Relaxed surfaces of Zr5Sn4 (P63/mcm)

Miller indices refer to the conventional cell with roughly a = 8.8 Å, c = 5.9 Å. A slab's termination, or an adsorbate's site, needn't be the most stable one. Unless it was free, the lattice is the bulk crystal's, which may come from another functional.

A (21-31) slab (32 Sn and 40 Zr atoms), relaxed in r2SCAN with the first 31 atoms held:
72
Lattice="10.6476 0 0 3.0089 14.5185 0 0 0 25.0399" pbc="T T F"
Zr 3.009 11.836 10.532
Zr 6.477 11.158 10.595
Zr 8.657 2.857 10.966
Sn 1.083 2.403 11.17
Zr 10.189 12.083 11.168
Zr 9.545 8.272 11.322
Sn 7.749 13.916 11.335
Sn 6.666 8.396 11.399
Sn 5.583 2.876 11.463
Zr 3.788 8.521 11.476
Zr 3.144 4.71 11.63
Sn 12.249 14.389 11.627
Zr 4.675 13.935 11.832
Zr 6.856 5.635 12.203
Zr 10.323 4.956 12.265
Sn 11.999 9.919 12.341
Sn 8.333 10.495 12.698
Zr 3.333 1.516 13.132
Sn 4.666 11.072 13.055
Zr 6.801 0.837 13.194
Zr 11.99 7.055 13.565
Zr 10.513 1.762 13.767
Sn 4.416 6.601 13.769
Sn 8.074 3.596 13.934
Zr 12.878 12.47 13.921
Sn 9.999 12.594 13.998
Sn 8.916 7.074 14.062
Zr 7.121 12.719 14.075
Sn 1.926 4.069 14.227
Zr 6.477 8.908 14.229
Zr 5 3.615 14.431
Sn 1.205 2.25 6.955
Sn 8.832 2.602 7.917
Sn 3.429 4.194 8.103
Zr 2.864 7.124 8.242
Zr 10.308 7.554 8.246
Sn 11.513 12.908 8.63
Zr 8.339 13.025 8.608
Zr 7.015 8.081 8.705
Sn 4.376 9.726 8.668
Zr 6.36 3.876 8.822
Sn 9.038 10.165 8.917
Sn 5.354 13.276 8.898
Zr 11.289 4.347 9.049
Zr 10.668 0.557 9.061
Zr 12.024 9.702 9.352
Zr 3.398 1.574 9.545
Zr 6.982 0.771 9.666
Sn 8.673 5.652 9.74
Sn 5.026 6.257 9.873
Sn 11.994 6.856 10.608
Sn 4.685 14.165 14.804
Zr 2.937 9.161 14.907
Zr 10.161 9.849 14.965
Sn 8.65 0.201 15.536
Sn 4.984 0.826 15.656
Zr 6.699 5.684 15.708
Zr 10.155 4.868 15.764
Zr 4.625 11.301 16.044
Zr 3.018 5.83 16.329
Zr 2.42 2.216 16.408
Sn 11.312 7.614 16.543
Sn 7.601 10.837 16.506
Zr 7.326 2.562 16.555
Sn 5.099 8.043 16.72
Zr 9.634 12.926 16.693
Zr 8.301 7.953 16.796
Sn 12.295 11.305 16.77
Sn 10.269 2.328 17.209
Zr 6.351 13.468 17.164
Zr 3.177 13.88 17.173
Sn 4.865 3.863 17.458

A (11-21) slab (24 Sn and 30 Zr atoms), relaxed in r2SCAN with the first 24 atoms held:
54
Lattice="10.6476 0 0 -0.3242 10.6427 0 0 0 25.238" pbc="T T F"
Sn 8.074 1.598 10.646
Sn 1.352 8.118 10.646
Sn 1.926 1.985 11.046
Zr 5 1.495 11.133
Zr 1.342 5.043 11.133
Sn 8.333 8.59 11.133
Sn 4.416 4.553 11.221
Sn 8.916 4.94 11.62
Sn 4.666 9.062 11.62
Zr 6.477 6.677 12.23
Zr 10.134 2.54 12.801
Zr 2.23 10.207 12.801
Zr 6.666 3.213 12.906
Zr 3.009 6.761 12.906
Sn 9.999 10.308 12.906
Zr 10.189 7.434 13.011
Zr 7.121 10.41 13.011
Zr 3.198 3.297 13.583
Sn 5.009 0.912 14.192
Sn 0.759 5.034 14.192
Sn 5.259 5.421 14.592
Sn 1.342 1.384 14.679
Zr 8.333 4.931 14.679
Zr 4.675 8.479 14.679
Sn 4.907 5.059 7.036
Sn 8.773 9.045 7.501
Sn 1.149 1.185 7.666
Zr 8.663 1.242 7.778
Zr 0.978 8.697 7.778
Sn 5.635 1.618 8.102
Sn 1.445 5.682 8.102
Sn 6.692 6.899 8.469
Zr 3.225 3.324 8.694
Zr 10.357 3.343 9.306
Zr 3.026 10.454 9.306
Zr 9.577 6.733 9.358
Zr 6.438 9.777 9.358
Zr 6.783 4.116 9.518
Zr 3.908 6.905 9.518
Zr 10.171 10.486 10.034
Sn 7.75 7.99 14.8
Sn 8.275 1.865 15.2
Sn 1.612 8.328 15.2
Zr 9.718 10.019 15.636
Zr 5.79 3.149 16.314
Zr 2.971 5.883 16.314
Zr 3.362 0.099 16.427
Zr -0.003 3.363 16.427
Zr 10.013 6.682 16.352
Zr 6.374 10.212 16.352
Sn 2.936 3.027 16.984
Zr 6.385 6.583 17.008
Sn 8.316 4.58 17.736
Sn 4.325 8.451 17.736

A (21-32) slab (40 Sn and 50 Zr atoms), relaxed in r2SCAN with the first 32 atoms held:
90
Lattice="10.6476 0 0 3.9814 18.1979 0 0 0 24.7002" pbc="T T F"
Sn 6.555 18.133 10.51
Zr 4.171 8.198 10.733
Sn 9.639 14.826 10.846
Sn 8.722 0.237 10.977
Zr 7.639 8.838 10.968
Zr 7.828 12.367 10.979
Zr 9.629 17.937 10.968
Sn 6.231 2.721 11.649
Zr 11.107 8.789 11.647
Zr 9.305 3.219 11.659
Zr 11.296 12.318 11.659
Sn 9.296 6.331 11.78
Zr 4.116 12.958 11.893
Sn 1.732 3.023 12.117
Zr 12.075 15.718 12.227
Sn 2.315 6.699 12.35
Sn 4.306 15.797 12.35
Zr 7.184 15.877 12.473
Sn 2.898 10.374 12.584
Zr 0.514 0.439 12.807
Sn 5.981 7.067 12.92
Zr 3.981 1.079 13.041
Zr 5.972 10.178 13.041
Zr 4.171 4.608 13.053
Sn 9.046 10.676 13.051
Zr 7.449 1.03 13.721
Zr 7.639 4.559 13.733
Sn 6.555 13.16 13.723
Zr 9.629 13.658 13.733
Sn 9.62 16.769 13.854
Zr 11.107 5.199 13.967
Sn 12.703 13.462 14.19
Sn 2.134 3.632 7.622
Sn 5.646 3.997 7.583
Sn 7.525 13.307 7.565
Sn 9.565 0.201 7.711
Zr 2.108 0.638 7.697
Zr 3.713 6.182 7.719
Zr 4.17 9.551 7.799
Sn 5.16 0.354 7.944
Zr 7.343 10.457 8.12
Zr 4.691 12.653 8.27
Sn 6.35 7.621 8.362
Zr 10.238 13.14 8.559
Sn 9.228 4.392 8.788
Sn 12.376 8.095 8.795
Zr 7.966 16.009 8.789
Zr 7.401 2.027 8.926
Zr 11.361 16.598 8.876
Zr 9.364 7.42 9.02
Sn 9.919 10.436 9.467
Zr 11.047 1.987 9.611
Sn 12.908 14.055 9.556
Zr 4.091 16.619 9.636
Zr 13.005 10.983 9.681
Zr 3.921 2.492 9.846
Zr 11.718 5.321 10.047
Sn 5.958 14.448 10.092
Sn 3.975 5.314 10.301
Zr 6.799 5.388 10.336
Sn 5.381 10.77 10.257
Sn 9.896 2.627 14.443
Zr 8.479 8.009 14.364
Sn 11.302 8.083 14.399
Sn 13.301 17.147 14.608
Zr 3.559 8.076 14.654
Zr 11.357 10.905 14.854
Zr 2.272 2.414 15.019
Zr 4.23 11.41 15.089
Zr 4.521 14.976 15.064
Sn 6.351 17.54 15.145
Sn 5.358 2.961 15.233
Zr 5.914 5.977 15.681
Zr 7.877 11.37 15.774
Zr 7.898 14.997 15.824
Sn 2.902 5.302 15.905
Sn 6.049 9.005 15.912
Zr 11.293 15.586 15.911
Zr 5.039 0.257 16.141
Sn 8.927 5.776 16.338
Zr 10.587 0.744 16.43
Zr 7.934 2.941 16.58
Sn 10.118 13.043 16.757
Zr 11.107 3.846 16.901
Zr 11.564 7.215 16.981
Zr 13.169 12.759 17.004
Sn 5.712 13.197 16.99
Sn 7.752 0.09 17.135
Sn 9.632 9.4 17.117
Sn 2.495 9.765 17.078

A (21-30) slab (32 Sn and 40 Zr atoms), relaxed in r2SCAN with the first 26 atoms held:
72
Lattice="5.9573 0 0 0 23.3489 0 0 0 26.2124" pbc="T T F"
Sn 1.489 5.755 11.011
Sn 1.489 1.022 11.194
Zr 1.489 8.805 11.196
Sn 0 16.678 11.662
Sn 2.979 16.678 11.662
Zr 4.468 1.201 12.127
Sn 4.468 8.985 12.13
Sn 4.468 4.252 12.313
Zr 4.468 19.01 12.47
Zr 0 11.674 12.625
Zr 2.979 11.674 12.625
Sn 1.489 19.908 12.781
Zr 1.489 3.533 12.935
Zr 4.468 14.812 13.277
Sn 4.468 21.787 13.432
Zr 0 6.671 13.588
Zr 2.979 6.671 13.588
Zr 1.489 22.685 13.743
Sn 1.489 14.094 13.9
Sn 1.489 9.361 14.082
Zr 1.489 17.144 14.085
Sn 0 1.668 14.551
Sn 2.979 1.668 14.551
Zr 4.468 9.54 15.016
Sn 4.468 17.324 15.019
Sn 4.468 12.591 15.201
Sn 4.468 5.138 7.764
Zr 4.468 21.525 7.896
Sn 1.489 21.026 8.054
Zr 1.489 5.812 8.174
Zr 0.038 13.406 8.167
Zr 2.94 13.406 8.167
Sn 0.011 8.353 8.298
Sn 2.968 8.353 8.298
Sn 1.489 16.009 8.273
Zr 1.489 0.55 8.39
Sn 4.468 0.847 8.969
Zr 4.468 16.02 9.25
Sn 4.468 19.202 9.517
Zr 4.468 10.472 9.625
Zr 0.015 3.386 9.814
Zr 2.963 3.386 9.814
Sn 1.489 11.329 9.769
Zr 1.489 18.647 9.922
Zr 4.468 6.617 10.431
Sn 4.468 13.36 10.673
Zr 2.995 21.728 10.699
Zr 5.941 21.728 10.699
Zr 1.489 14.268 10.91
Zr 4.468 4.078 15.303
Sn 1.489 4.985 15.539
Zr 0.016 19.967 15.514
Zr 2.962 19.967 15.514
Zr 1.489 11.729 15.782
Zr 4.468 23.048 16.29
Sn 4.468 7.017 16.444
Zr 2.994 14.959 16.398
Zr 5.942 14.959 16.398
Zr 1.489 7.874 16.587
Sn 1.489 22.493 16.695
Zr 1.489 2.326 16.962
Sn 1.489 17.498 17.243
Zr 4.468 17.796 17.823
Sn 4.468 2.336 17.939
Sn 2.99 9.993 17.914
Sn 5.946 9.993 17.914
Zr 3.017 4.94 18.045
Zr 5.919 4.94 18.045
Zr 4.468 12.534 18.038
Sn 4.468 20.669 18.158
Zr 1.489 20.169 18.317
Sn 1.489 13.207 18.448
